Relaxed structures from a DFT study of these cases:
- an O vacancy with added H near the interface of orthorhombic Hf0.5Zr0.5O2(100) on amorphous SiO2
- an O vacancy near the interface of orthorhombic Hf0.5Zr0.5O2(100) on amorphous SiO2

They can include metastable forms and reference structures, such as a clean host or a free molecule. Learned potentials proposed many of the starting structures, and made any amorphous part.

A periodic cell (HHf25O174Si37Zr25, charge -1), relaxed in r2SCAN:
262
Lattice="11.3069 0 0 0.0483 11.343 0 0 0 25.8547" pbc="T T T"
O 9.679 7.97 0.002
O 11.176 10.252 0.025
O 6.725 1.046 0.174
O 2.874 5.991 0.15
O 4.946 7.626 0.213
O 7.261 8.829 0.235
O 9.3 1.872 0.282
O 0.347 6.772 0.303
O 4.866 4.096 0.401
O 2.434 10.906 0.369
Zr 2.412 1.825 0.965
Zr 9.099 4.109 0.959
Hf 1.092 4.97 0.971
Hf 3.551 9.292 1.065
Zr 11.283 8.593 1.192
Zr 4.636 5.822 1.303
Zr 6.829 10.666 1.287
Hf 10.45 0.602 1.446
Hf 5.894 2.76 1.375
Hf 8.217 7.382 1.394
O 8.792 10.73 1.735
O 4.241 1.571 1.778
O 10.909 3.665 1.821
O 6.594 6.173 1.841
O 1.852 8.437 1.868
O 7.677 3.293 2.438
O 2.012 3.39 2.441
O 5.295 10.056 2.386
O 0.931 1.074 2.457
O 3.167 5.562 2.642
O 8.892 5.596 2.572
O 4.145 7.884 2.631
O 9.893 7.916 2.556
O 11.034 10.221 2.68
O 6.463 0.992 2.765
O 0.678 6.126 2.922
O 7.469 8.675 2.935
O 5.274 4.021 2.991
O 3.004 10.699 3.019
O 9.772 1.593 3.115
Zr 0.246 2.849 3.624
Zr 2.41 7.32 3.617
Zr 4.595 0.472 3.652
Zr 7.058 5.099 3.657
Zr 9.271 9.684 3.736
Hf 5.64 8.559 3.944
Hf 3.424 4.065 4.018
Hf 10.283 6.317 4.027
Hf 1.25 10.878 3.979
Hf 7.92 1.766 4.064
O 3.509 1.979 4.449
O 5.765 6.489 4.416
O 10.336 4.257 4.498
O 1.231 8.788 4.497
O 8.073 11.044 4.542
O 0.528 1.288 5.024
O 5.077 10.293 5.013
O 7.285 3.539 5.064
O 2.741 5.802 5.113
O 9.576 8.102 5.07
O 1.681 3.554 5.221
O 8.448 5.848 5.2
O 3.913 8.066 5.229
O 10.73 10.399 5.27
O 6.22 1.242 5.411
O 6.933 8.711 5.645
O 9.202 2.024 5.727
O 4.661 4.221 5.71
O 0.173 6.522 5.718
O 2.486 11.1 5.693
Zr 2.319 1.822 6.293
Zr 9.123 4.072 6.28
Zr 4.547 6.325 6.262
Zr 0.046 8.633 6.279
Zr 6.9 10.744 6.391
Hf 10.412 0.682 6.606
Hf 3.617 9.672 6.581
Hf 5.868 2.864 6.682
Hf 1.351 5.134 6.665
Hf 8.065 7.369 6.697
O 6.418 6.114 7.015
O 10.997 3.907 7.124
O 1.914 8.535 7.116
O 8.767 10.988 7.148
O 4.133 1.75 7.194
O 0.86 1.145 7.618
O 5.273 10.308 7.617
O 7.622 3.429 7.729
O 3.13 5.677 7.691
O 9.825 7.996 7.678
O 8.945 5.557 7.76
O 4.3 7.984 7.834
O 11.062 10.233 7.821
O 6.525 1.149 8.046
O 2.015 3.414 7.95
O 7.407 9.148 8.112
O 0.727 6.28 8.34
O 9.78 1.794 8.447
O 5.229 3.968 8.422
O 3.028 10.816 8.376
H 7.652 7.11 8.626
Zr 6.993 5.306 8.893
Zr 2.508 7.455 8.874
Zr 9.23 9.839 8.866
Zr 4.72 0.651 8.96
Zr 0.185 2.92 8.966
Hf 10.181 6.459 9.183
Hf 1.215 10.862 9.162
Hf 5.717 8.728 9.266
Hf 7.924 1.981 9.363
Hf 3.446 4.065 9.35
O 1.204 8.79 9.649
O 5.62 6.618 9.676
O 10.333 4.379 9.85
O 3.521 1.992 9.994
O 8.323 11.339 10.023
O 0.633 1.251 10.13
O 9.577 8.218 10.225
O 5.176 10.467 10.241
O 2.715 5.855 10.26
O 7.297 3.75 10.434
O 8.461 5.98 10.446
O 10.726 10.425 10.379
O 3.869 8.247 10.539
O 6.186 1.483 10.668
O 1.605 3.576 10.66
O 7.04 8.949 10.882
O 11.303 6.595 11.017
O 4.643 4.317 11.082
O 2.274 10.872 11.134
O 9.151 2.243 11.188
Zr 4.45 6.436 11.441
Zr 0.135 8.704 11.441
Zr 2.178 1.598 11.528
Zr 9.05 4.302 11.528
Hf 9.977 0.446 11.681
Zr 6.751 10.99 11.684
Hf 8.257 7.591 11.827
Hf 1.224 5.306 11.85
Hf 5.912 3.081 12.117
O 6.393 6.42 12.149
O 1.821 8.267 12.308
Hf 3.355 9.534 12.302
O 10.872 4.032 12.547
O 0.264 1.514 12.631
O 8.464 11.118 12.624
O 2.999 5.843 12.842
O 9.899 8.221 12.893
O 3.481 1.044 12.984
O 8.786 5.859 13.027
O 10.98 10.374 12.963
O 5.164 10.427 13.085
O 6.104 1.302 13.166
O 4.617 7.792 13.176
O 1.897 3.304 13.293
O 7.445 3.857 13.261
Si 0.285 2.903 13.43
O 7.285 8.364 13.497
O 4.548 3.458 13.613
Si 6.114 7.301 13.551
Si 4.801 0.542 13.788
O 0.789 5.895 13.786
Si 10.341 9.318 14.025
Si 7.806 5.207 14.162
O 2.711 9.902 14.18
Si 2.27 6.156 14.328
Si 3.167 3.542 14.399
O 6.496 6.104 14.624
O 0.307 8.759 14.84
O 11.04 2.713 14.892
O 9.206 9.622 15.144
O 2.881 4.92 15.19
O 2.54 7.475 15.2
Si 1.884 8.962 15.178
O 4.758 0.689 15.422
O 2.858 2.383 15.5
O 8.672 5.007 15.514
O 0.368 0.301 15.978
Si 11.071 1.775 16.202
Si 4.101 1.847 16.376
O 9.531 7.366 16.467
O 9.519 1.577 16.614
O 5.063 3.164 16.555
Si 9.226 8.957 16.634
Si 9.412 5.779 16.738
O 1.803 9.568 16.706
O 10.805 5.01 17.056
Si 0.562 10.504 17.148
O 0.554 2.63 17.327
O 7.506 3.082 17.339
O 7.8 9.152 17.438
O 10.463 9.697 17.404
Si 6.044 3.586 17.766
O 3.675 1.409 17.887
Si 8.706 2.17 17.872
Si 11.092 3.811 18.124
O 8.647 5.581 18.136
O 6.102 5.163 18.164
O 0.869 11.341 18.506
O 8.078 0.94 18.696
O 9.744 3.094 18.719
Si 7.085 8.915 18.903
Si 7.344 5.812 19.023
O 5.569 2.748 19.066
O 5.469 9.059 19.184
O 0.681 4.331 19.336
O 7.319 7.384 19.317
Si 4.256 1.85 19.354
O 1.294 6.902 19.69
O 7.797 9.954 19.918
Si 8.45 0.059 19.994
Si 0.323 10.952 19.977
O 4.712 0.529 20.141
O 0.565 9.374 20.067
O 10.073 11.244 20.1
O 3.298 2.658 20.402
O 7.477 5.053 20.436
Si 1.172 5.436 20.374
O 3.092 8.731 20.423
Si 1.555 8.236 20.578
Si 4.7 8.79 20.612
O 2.638 5.096 20.931
O 0.994 0.441 21.14
O 5.083 4.36 21.217
O 7.98 0.873 21.282
O 5.203 7.434 21.345
Si 3.571 3.903 21.444
Si 4.688 0.156 21.723
Si 6.587 4.608 21.708
O 0.182 5.523 21.655
O 5.082 9.932 21.701
O 1.064 7.941 22.098
O 7.224 3.247 22.273
O 3.259 0.402 22.371
Si 7.234 1.652 22.448
Si 1.689 0.651 22.57
O 5.737 1.058 22.556
O 6.51 5.765 22.841
Si 0.453 6.615 22.832
Si 5.468 7.01 22.893
O 3.376 3.664 23.039
O 1.396 2.134 23.147
O 4.089 6.657 23.638
O 10.4 6.758 23.682
O 6.167 8.215 23.738
O 1.217 10.919 23.673
O 8.08 1.381 23.801
O 1.622 6.194 23.844
Si 2.504 2.845 24.145
Si 2.83 6.931 24.662
O 3.3 1.715 24.961
O 2.667 8.462 25.144
Si 5.873 8.665 25.248
Si 7.915 1.889 25.303
Si 10.19 6.427 25.275
Si 1.125 11.091 25.266
O 1.868 3.578 25.494
O 10.684 4.786 25.533
O 7.422 3.391 25.647
O 5.199 10.089 25.624
O 0.58 1.216 25.783
O 8.634 5.882 25.805

A periodic cell (HHf25O174Si37Zr25, charge -1), relaxed in r2SCAN:
262
Lattice="11.3069 0 0 0.0483 11.343 0 0 0 25.8547" pbc="T T T"
O 9.687 7.985 0.018
O 2.881 5.999 0.141
O 11.188 10.233 0.076
O 6.716 1.045 0.166
O 4.974 7.613 0.198
O 7.275 8.848 0.205
O 9.297 1.855 0.284
O 0.355 6.796 0.303
O 4.854 4.096 0.395
O 2.445 10.911 0.383
Zr 9.117 4.118 0.925
Zr 2.395 1.828 0.966
Hf 1.097 4.988 0.954
Hf 3.567 9.294 1.065
Zr 4.641 5.827 1.298
Zr 11.259 8.587 1.266
Zr 6.811 10.666 1.298
Hf 5.889 2.759 1.353
Hf 8.202 7.388 1.37
Hf 10.43 0.572 1.475
O 4.231 1.573 1.781
O 10.925 3.703 1.813
O 6.608 6.139 1.809
O 8.754 10.739 1.774
O 1.862 8.46 1.866
O 7.674 3.326 2.402
O 2.023 3.392 2.444
O 5.282 10.095 2.423
O 0.922 1.063 2.464
O 3.176 5.572 2.646
O 8.908 5.585 2.552
O 4.19 7.893 2.623
O 9.832 7.916 2.575
O 10.963 10.223 2.74
O 6.465 1.033 2.757
O 0.68 6.14 2.886
O 7.394 8.662 2.887
O 5.28 4.021 2.987
O 9.79 1.675 3.088
O 2.987 10.712 3.052
Zr 4.581 0.49 3.628
Zr 0.262 2.843 3.608
Zr 7.074 5.098 3.619
Zr 2.426 7.339 3.604
Zr 9.111 9.616 3.842
Hf 7.956 1.861 4.005
Hf 3.442 4.082 4.032
Hf 10.319 6.279 4.005
Hf 5.626 8.544 4.048
Hf 1.214 10.851 3.987
O 5.78 6.494 4.393
O 3.496 1.988 4.456
O 10.329 4.232 4.508
O 1.165 8.773 4.464
O 8.164 11.243 4.525
O 0.5 1.264 5.027
O 7.302 3.577 5.06
O 2.777 5.803 5.119
O 9.671 8.004 5.056
O 3.707 8.133 5.134
O 5.122 10.315 5.07
O 1.679 3.546 5.235
O 8.449 5.843 5.189
O 6.175 1.326 5.341
O 10.676 10.363 5.325
O 7.454 9.049 5.42
O 4.702 4.263 5.709
O 0.224 6.479 5.709
O 2.491 11.071 5.711
O 9.183 2.053 5.769
H 5.681 8.059 6.064
Zr 4.608 6.45 6.245
Zr 2.318 1.785 6.279
Zr 9.121 4.106 6.301
Zr 0.083 8.609 6.268
Zr 6.897 10.954 6.275
Hf 10.367 0.645 6.607
Hf 8.09 7.444 6.567
Hf 3.681 9.667 6.601
Hf 5.861 2.917 6.663
Hf 1.41 5.129 6.654
O 6.47 6.139 7.099
O 1.925 8.578 7.139
O 4.146 1.75 7.182
O 10.969 3.979 7.168
O 8.687 10.911 7.226
O 0.83 1.133 7.598
O 9.859 7.973 7.633
O 7.643 3.446 7.733
O 3.174 5.678 7.71
O 5.439 10.251 7.655
O 8.811 5.701 7.834
O 2.014 3.396 7.949
O 4.243 8.01 7.894
O 11.036 10.222 7.851
O 6.538 1.184 7.995
O 0.755 6.284 8.337
O 7.48 8.584 8.259
O 9.781 1.778 8.448
O 5.252 3.942 8.45
O 3.079 10.832 8.367
Zr 6.951 5.235 8.909
Zr 2.493 7.443 8.882
Zr 9.224 9.762 8.882
Zr 4.753 0.662 8.955
Zr 0.185 2.906 8.951
Hf 1.228 10.843 9.136
Hf 10.215 6.447 9.17
Hf 3.433 4.072 9.342
Hf 5.694 8.737 9.284
Hf 7.942 1.954 9.353
O 5.697 6.636 9.678
O 1.211 8.791 9.662
O 10.318 4.385 9.827
O 3.542 1.991 9.996
O 8.298 11.304 9.996
O 0.652 1.23 10.11
O 9.611 8.18 10.23
O 2.729 5.849 10.277
O 5.16 10.489 10.266
O 7.309 3.725 10.431
O 8.417 6.007 10.4
O 10.716 10.408 10.373
O 1.606 3.571 10.64
O 3.898 8.235 10.568
O 6.199 1.481 10.652
O 7.045 8.977 10.914
O 11.319 6.578 11.023
O 4.667 4.325 11.067
O 2.271 10.855 11.129
O 9.175 2.238 11.164
Zr 2.19 1.578 11.512
Zr 9.056 4.31 11.497
Zr 4.466 6.432 11.455
Zr 0.148 8.698 11.451
Hf 9.995 0.44 11.674
Zr 6.756 10.991 11.687
Hf 8.251 7.592 11.826
Hf 1.241 5.296 11.857
Hf 5.917 3.073 12.114
O 6.403 6.417 12.16
O 1.837 8.261 12.313
Hf 3.366 9.537 12.311
O 10.875 4.025 12.527
O 0.277 1.508 12.617
O 8.476 11.138 12.618
O 3.014 5.842 12.851
O 9.898 8.221 12.889
O 3.479 1.014 12.979
O 8.795 5.847 13.003
O 10.99 10.369 12.961
O 5.179 10.413 13.103
O 6.097 1.297 13.16
O 7.455 3.846 13.247
O 4.628 7.776 13.201
O 1.904 3.305 13.278
Si 0.291 2.899 13.414
O 7.302 8.344 13.518
O 4.546 3.448 13.598
Si 6.125 7.287 13.571
Si 4.802 0.529 13.793
O 0.8 5.884 13.789
Si 10.343 9.316 14.023
Si 7.826 5.192 14.151
O 2.715 9.894 14.188
Si 2.279 6.153 14.336
Si 3.169 3.537 14.393
O 6.515 6.079 14.628
O 0.307 8.753 14.838
O 11.052 2.714 14.876
O 9.207 9.625 15.137
O 2.891 4.912 15.191
O 2.536 7.47 15.214
Si 1.881 8.959 15.188
O 4.758 0.683 15.424
O 2.858 2.374 15.487
O 8.705 4.995 15.494
O 0.365 0.305 15.975
Si 11.076 1.784 16.193
Si 4.094 1.841 16.376
O 9.528 7.366 16.459
O 9.521 1.595 16.596
O 5.058 3.155 16.554
Si 9.221 8.957 16.626
Si 9.417 5.777 16.731
O 1.791 9.573 16.712
O 10.814 5.022 17.066
Si 0.549 10.513 17.152
O 0.558 2.641 17.316
O 7.5 3.069 17.345
O 7.792 9.149 17.424
O 10.451 9.702 17.4
Si 6.037 3.572 17.77
O 3.66 1.405 17.884
Si 8.713 2.167 17.867
Si 11.097 3.815 18.126
O 8.632 5.569 18.114
O 6.091 5.15 18.164
O 0.786 0.02 18.507
O 8.113 0.92 18.684
O 9.749 3.095 18.713
Si 7.084 8.909 18.891
Si 7.337 5.803 19.014
O 5.561 2.73 19.065
O 5.47 9.057 19.171
O 0.682 4.324 19.344
O 7.317 7.376 19.301
Si 4.241 1.842 19.355
O 1.306 6.894 19.68
O 7.799 9.943 19.907
Si 8.453 0.047 19.997
O 0.578 9.364 20.02
Si 0.32 10.942 19.983
O 4.683 0.519 20.143
O 10.072 11.221 20.151
O 3.289 2.657 20.401
O 7.475 5.046 20.427
Si 1.177 5.435 20.377
O 3.099 8.732 20.413
Si 1.564 8.235 20.558
Si 4.707 8.788 20.603
O 2.641 5.096 20.935
O 1.008 0.405 21.152
O 5.085 4.348 21.219
O 7.952 0.871 21.265
O 5.21 7.43 21.33
Si 3.57 3.898 21.447
Si 4.681 0.147 21.727
Si 6.59 4.604 21.705
O 0.185 5.539 21.656
O 5.097 9.928 21.691
O 1.065 7.96 22.078
O 7.229 3.245 22.272
O 3.258 0.366 22.395
Si 7.227 1.648 22.446
Si 1.688 0.622 22.59
O 5.725 1.063 22.552
O 6.518 5.767 22.83
Si 0.459 6.64 22.827
Si 5.474 7.012 22.882
O 3.37 3.657 23.038
O 1.398 2.113 23.151
O 4.096 6.652 23.624
O 10.408 6.795 23.677
O 6.165 8.226 23.72
O 1.206 10.901 23.699
O 8.076 1.366 23.794
O 1.628 6.221 23.837
Si 2.501 2.835 24.145
Si 2.846 6.942 24.654
O 3.3 1.715 24.968
O 2.707 8.473 25.137
Si 5.881 8.668 25.236
Si 7.917 1.877 25.299
Si 10.203 6.454 25.27
Si 1.123 11.076 25.294
O 1.86 3.575 25.487
O 10.699 4.808 25.509
O 7.43 3.387 25.626
O 5.194 10.084 25.631
O 0.569 1.202 25.799
O 8.645 5.894 25.779

A periodic cell (HHf25O174Si37Zr25, charge -1), relaxed in r2SCAN:
262
Lattice="11.3069 0 0 0.0483 11.343 0 0 0 25.8547" pbc="T T T"
O 9.678 7.971 0
O 11.175 10.251 0.017
O 6.716 1.05 0.16
O 2.871 5.987 0.156
O 4.936 7.629 0.225
O 9.294 1.859 0.275
O 0.342 6.764 0.306
O 7.254 8.823 0.258
O 4.865 4.096 0.398
O 2.433 10.903 0.369
Zr 9.105 4.102 0.949
Zr 2.41 1.825 0.958
Hf 1.087 4.959 0.963
Hf 3.548 9.293 1.082
Zr 11.29 8.59 1.185
Zr 4.639 5.82 1.303
Zr 6.822 10.68 1.281
Hf 10.454 0.595 1.438
Hf 5.895 2.76 1.366
Hf 8.226 7.375 1.401
O 8.785 10.723 1.738
O 4.242 1.568 1.768
O 10.911 3.65 1.814
O 6.597 6.164 1.84
O 1.857 8.418 1.872
O 7.682 3.291 2.425
O 2.02 3.391 2.433
O 5.311 10.059 2.401
O 0.931 1.069 2.453
O 8.898 5.584 2.566
O 9.911 7.905 2.551
O 3.195 5.569 2.661
O 4.16 7.898 2.657
O 11.031 10.217 2.666
O 6.464 1 2.753
O 0.696 6.092 2.917
O 5.278 4.012 2.995
O 7.481 8.644 2.971
O 3 10.695 3.012
O 9.772 1.585 3.109
Zr 4.585 0.481 3.636
Zr 0.254 2.829 3.627
Zr 7.063 5.084 3.649
Zr 2.423 7.322 3.634
Zr 9.264 9.684 3.725
Hf 7.934 1.776 4.043
Hf 3.419 4.061 4.023
Hf 10.312 6.276 4.015
Hf 5.652 8.573 3.975
Hf 1.24 10.869 3.981
O 3.484 1.968 4.445
O 5.825 6.511 4.444
O 10.327 4.205 4.499
O 1.24 8.79 4.492
O 8.056 11.058 4.538
O 0.496 1.267 5.035
O 9.567 8.07 5.041
O 5.06 10.314 5.021
O 7.282 3.527 5.057
O 2.75 5.799 5.122
O 1.674 3.543 5.226
O 8.482 5.779 5.188
O 3.932 8.059 5.236
O 10.691 10.378 5.24
O 6.177 1.271 5.369
O 4.66 4.219 5.71
O 0.177 6.499 5.706
O 6.938 8.778 5.732
O 2.463 11.084 5.699
O 9.146 1.967 5.764
Zr 2.296 1.8 6.3
Zr 9.109 4.036 6.311
Zr 4.574 6.326 6.284
Zr 0.037 8.645 6.301
Zr 6.843 10.872 6.355
Hf 8.137 7.35 6.558
Hf 3.595 9.653 6.585
Hf 10.357 0.588 6.652
Hf 5.847 2.872 6.688
Hf 1.365 5.133 6.663
O 6.433 6.087 7.026
O 10.965 3.957 7.141
O 1.926 8.492 7.1
O 4.125 1.731 7.192
O 8.691 10.764 7.189
O 0.81 1.151 7.61
O 9.872 7.948 7.632
O 5.287 10.236 7.615
O 7.613 3.424 7.728
O 3.156 5.646 7.699
O 8.827 5.635 7.809
O 4.308 7.965 7.833
O 11.083 10.205 7.771
O 1.996 3.397 7.943
O 6.511 1.152 8.026
O 0.763 6.259 8.338
O 9.745 1.792 8.414
O 5.236 3.946 8.44
O 7.504 8.107 8.375
O 3.013 10.807 8.373
H 7.071 10.215 8.817
Zr 6.953 5.275 8.899
Zr 2.53 7.444 8.873
Zr 4.707 0.615 8.988
Zr 0.168 2.9 8.956
Zr 8.862 9.673 9.009
Hf 1.149 10.834 9.135
Hf 10.22 6.446 9.158
Hf 5.742 8.768 9.238
Hf 7.922 1.989 9.386
Hf 3.427 4.053 9.353
O 1.232 8.777 9.636
O 5.658 6.601 9.668
O 10.313 4.381 9.815
O 3.517 1.977 9.98
O 8.352 0.092 10.121
O 0.588 1.233 10.125
O 9.652 8.145 10.242
O 2.732 5.848 10.264
O 5.121 10.477 10.341
O 7.289 3.759 10.428
O 8.425 6.008 10.391
O 10.688 10.378 10.362
O 3.92 8.236 10.511
O 1.6 3.566 10.639
O 6.189 1.495 10.676
O 7.231 9.062 10.83
O 0.029 6.569 11.011
O 4.643 4.315 11.077
O 2.247 10.873 11.126
O 9.177 2.292 11.177
Zr 4.467 6.441 11.433
Zr 0.163 8.707 11.428
Zr 2.163 1.573 11.517
Zr 9.059 4.328 11.498
Hf 9.985 0.449 11.646
Zr 6.787 11.038 11.727
Hf 8.297 7.594 11.819
Hf 1.252 5.302 11.859
Hf 5.904 3.095 12.133
O 6.418 6.47 12.126
O 1.875 8.282 12.275
Hf 3.399 9.565 12.255
O 10.877 4.053 12.536
O 0.276 1.53 12.621
O 8.482 11.202 12.68
O 3.03 5.853 12.848
O 9.926 8.225 12.892
O 10.992 10.386 12.941
O 3.49 1.056 12.964
O 8.804 5.872 13.011
O 5.192 10.446 13.114
O 6.1 1.332 13.19
O 4.635 7.82 13.152
O 1.898 3.334 13.287
O 7.436 3.891 13.252
Si 0.286 2.919 13.417
Si 6.135 7.349 13.527
O 7.299 8.42 13.451
O 4.546 3.481 13.622
Si 4.796 0.556 13.799
O 0.811 5.929 13.779
Si 10.365 9.336 14.013
Si 7.817 5.233 14.15
O 2.74 9.934 14.141
Si 2.291 6.187 14.324
Si 3.161 3.571 14.4
O 6.524 6.157 14.604
O 0.338 8.787 14.822
O 11.042 2.731 14.88
Si 1.918 8.998 15.147
O 9.229 9.625 15.137
O 2.882 4.947 15.197
O 2.574 7.51 15.182
O 4.742 0.711 15.43
O 2.846 2.408 15.495
O 8.678 5.022 15.502
O 0.365 0.317 15.967
Si 11.067 1.79 16.188
Si 4.085 1.873 16.377
O 9.548 7.372 16.463
O 9.513 1.597 16.596
O 5.049 3.188 16.561
Si 9.25 8.964 16.628
Si 9.417 5.787 16.733
O 1.839 9.606 16.675
O 10.807 5.015 17.056
Si 0.584 10.518 17.131
O 0.549 2.635 17.321
O 7.497 3.093 17.334
O 7.825 9.16 17.438
O 10.492 9.698 17.393
Si 6.038 3.598 17.77
O 3.655 1.433 17.885
Si 8.701 2.18 17.859
Si 11.09 3.814 18.122
O 8.644 5.585 18.125
O 6.1 5.173 18.176
O 0.843 0.001 18.496
O 8.079 0.945 18.68
O 9.739 3.101 18.712
Si 7.099 8.922 18.899
Si 7.35 5.82 19.025
O 5.566 2.751 19.065
O 5.48 9.052 19.177
O 0.68 4.328 19.337
O 7.34 7.392 19.321
Si 4.249 1.856 19.35
O 1.292 6.9 19.687
O 7.795 9.969 19.916
Si 8.458 0.07 19.979
Si 0.334 10.954 19.962
O 4.697 0.524 20.122
O 0.577 9.377 20.063
O 10.082 11.244 20.071
O 3.3 2.661 20.409
O 7.483 5.064 20.44
Si 1.173 5.435 20.372
O 3.101 8.72 20.416
Si 1.561 8.234 20.573
Si 4.709 8.785 20.605
O 2.64 5.1 20.929
O 0.994 0.443 21.133
O 5.088 4.366 21.217
O 8.004 0.893 21.267
Si 3.576 3.909 21.445
O 5.212 7.435 21.35
Si 4.689 0.155 21.705
Si 6.591 4.616 21.71
O 0.186 5.522 21.656
O 5.09 9.933 21.688
O 1.07 7.94 22.093
O 7.23 3.255 22.274
O 3.263 0.394 22.364
Si 7.241 1.658 22.432
O 5.744 1.063 22.525
Si 1.694 0.648 22.561
O 6.511 5.767 22.848
Si 0.457 6.616 22.831
Si 5.469 7.014 22.901
O 3.381 3.669 23.04
O 1.404 2.132 23.139
O 4.089 6.663 23.646
O 10.403 6.76 23.679
O 1.222 10.918 23.667
O 8.076 1.376 23.79
O 1.623 6.197 23.848
O 6.167 8.216 23.752
Si 2.509 2.842 24.139
Si 2.828 6.932 24.67
O 3.303 1.712 24.956
O 2.659 8.462 25.155
Si 7.913 1.887 25.291
Si 10.189 6.426 25.272
Si 5.871 8.663 25.262
Si 1.127 11.087 25.259
O 1.868 3.572 25.487
O 10.683 4.781 25.522
O 7.426 3.391 25.636
O 5.198 10.09 25.634
O 0.581 1.213 25.778
O 8.637 5.881 25.805
